Relaxed point defects in NiAl5 (I4/mcm)

Each is one defect in a periodic cell, named by the atoms that it adds and removes. Nearby atoms may have rearranged, and its site needn't be the most stable one. Unless it was free, the lattice is the bulk crystal's, which may come from another functional.

One Ni vacancy (Al50Ni9), relaxed in r2SCAN:
59
Lattice="0 0 9.7719 -9.2469 -3.0823 -4.886 3.0823 -9.2469 4.886" pbc="T T T"
Al -8.28 -5.202 -3.495
Al -7.129 -4.051 -1.39
Al -5.231 -2.132 -1.41
Al -6.153 -6.174 0.003
Al -3.101 -3.081 -0.005
Al 0 0 0.057
Al -4.045 -11.363 1.391
Al -5.206 -8.314 1.399
Al -2.126 -7.114 1.408
Al -4.038 -5.216 1.408
Al -7.126 -4.038 1.405
Al -0.958 -4.016 1.399
Al -5.222 -2.129 1.404
Al -2.12 -0.966 1.391
Ni -3.069 -9.242 2.443
Ni -6.158 -6.178 2.44
Ni -0.007 -6.151 2.44
Ni -3.096 -3.087 2.443
Al -5.196 -10.211 3.496
Al -7.115 -8.313 3.476
Al -0.933 -8.291 3.485
Al -4.039 -7.125 3.479
Al -8.29 -5.204 3.48
Al -2.125 -5.205 3.479
Al -5.232 -4.039 3.485
Al 0.95 -4.016 3.476
Al -0.969 -2.118 3.496
Al 0 0 4.832
Al -3.073 -9.235 4.889
Al -6.166 -6.184 4.881
Al 0.001 -6.146 4.881
Al -3.092 -3.094 4.889
Al -5.208 -10.208 6.291
Al -7.118 -8.304 6.29
Al -0.933 -8.288 6.285
Al -4.031 -7.12 6.294
Al 2.116 -7.127 6.277
Al -2.133 -5.209 6.294
Al -5.231 -4.041 6.285
Al 0.953 -4.025 6.29
Al -0.956 -2.121 6.291
Ni -3.069 -9.24 7.326
Ni -6.16 -6.178 7.329
Ni -0.005 -6.151 7.329
Ni -3.096 -3.089 7.326
Ni 0 0 7.332
Al -4.042 -11.373 8.366
Al -0.934 -10.197 8.362
Al -5.208 -8.314 8.37
Al 0.964 -8.278 8.382
Al -2.122 -7.121 8.365
Al -4.042 -5.208 8.365
Al -0.956 -4.015 8.37
Al -2.122 -0.957 8.366
Al -3.063 -9.248 9.767
Al -0.012 -6.155 9.775
Al -0.943 -10.2 11.175
Al 0.961 -8.291 11.177
Al 2.126 -7.125 13.252

One Al vacancy (Al49Ni10), relaxed in r2SCAN:
59
Lattice="0 0 9.7719 -9.2469 -3.0823 -4.886 3.0823 -9.2469 4.886" pbc="T T T"
Al -8.355 -5.048 -3.525
Al -7.12 -4.063 -1.404
Al -5.254 -2.139 -1.437
Al -6.15 -6.19 0
Al -3.086 -2.979 0
Al -4.199 -11.437 1.361
Al -5.206 -8.333 1.408
Al -2.138 -7.139 1.407
Al -4.027 -5.19 1.407
Al -7.12 -4.063 1.404
Al -0.958 -3.996 1.408
Al -5.254 -2.139 1.437
Al -1.966 -0.892 1.361
Ni -3.065 -9.25 2.443
Ni -6.168 -6.182 2.443
Ni 0.003 -6.148 2.443
Ni -3.099 -3.079 2.443
Ni 0 0 2.554
Al -7.108 -8.336 3.449
Al 0.944 -3.993 3.449
Al -5.184 -10.202 3.482
Al -0.914 -8.289 3.478
Al -4.056 -7.109 3.479
Al -2.108 -5.22 3.479
Al -8.355 -5.048 3.525
Al -5.251 -4.041 3.478
Al -0.981 -2.127 3.482
Al -3.057 -9.232 4.886
Al -6.268 -6.168 4.886
Al 0.103 -6.161 4.886
Al -3.107 -3.097 4.886
Al 0 0 4.886
Al 2.19 -7.281 6.247
Al -5.184 -10.202 6.29
Al -7.108 -8.336 6.323
Al -0.914 -8.289 6.294
Al -4.056 -7.109 6.293
Al -2.108 -5.22 6.293
Al -5.251 -4.041 6.294
Al 0.944 -3.993 6.323
Al -0.981 -2.127 6.29
Ni 0 0 7.218
Ni -3.065 -9.25 7.329
Ni -6.168 -6.182 7.329
Ni 0.003 -6.148 7.329
Ni -3.099 -3.079 7.329
Al -0.911 -10.19 8.335
Al -4.199 -11.437 8.411
Al -5.206 -8.333 8.364
Al 0.955 -8.266 8.368
Al -2.138 -7.139 8.365
Al -4.027 -5.19 8.365
Al -0.958 -3.996 8.364
Al -1.966 -0.892 8.411
Al -3.079 -9.35 9.772
Al -0.015 -6.139 9.772
Al -0.911 -10.19 11.209
Al 0.955 -8.266 11.176
Al 2.19 -7.281 13.297
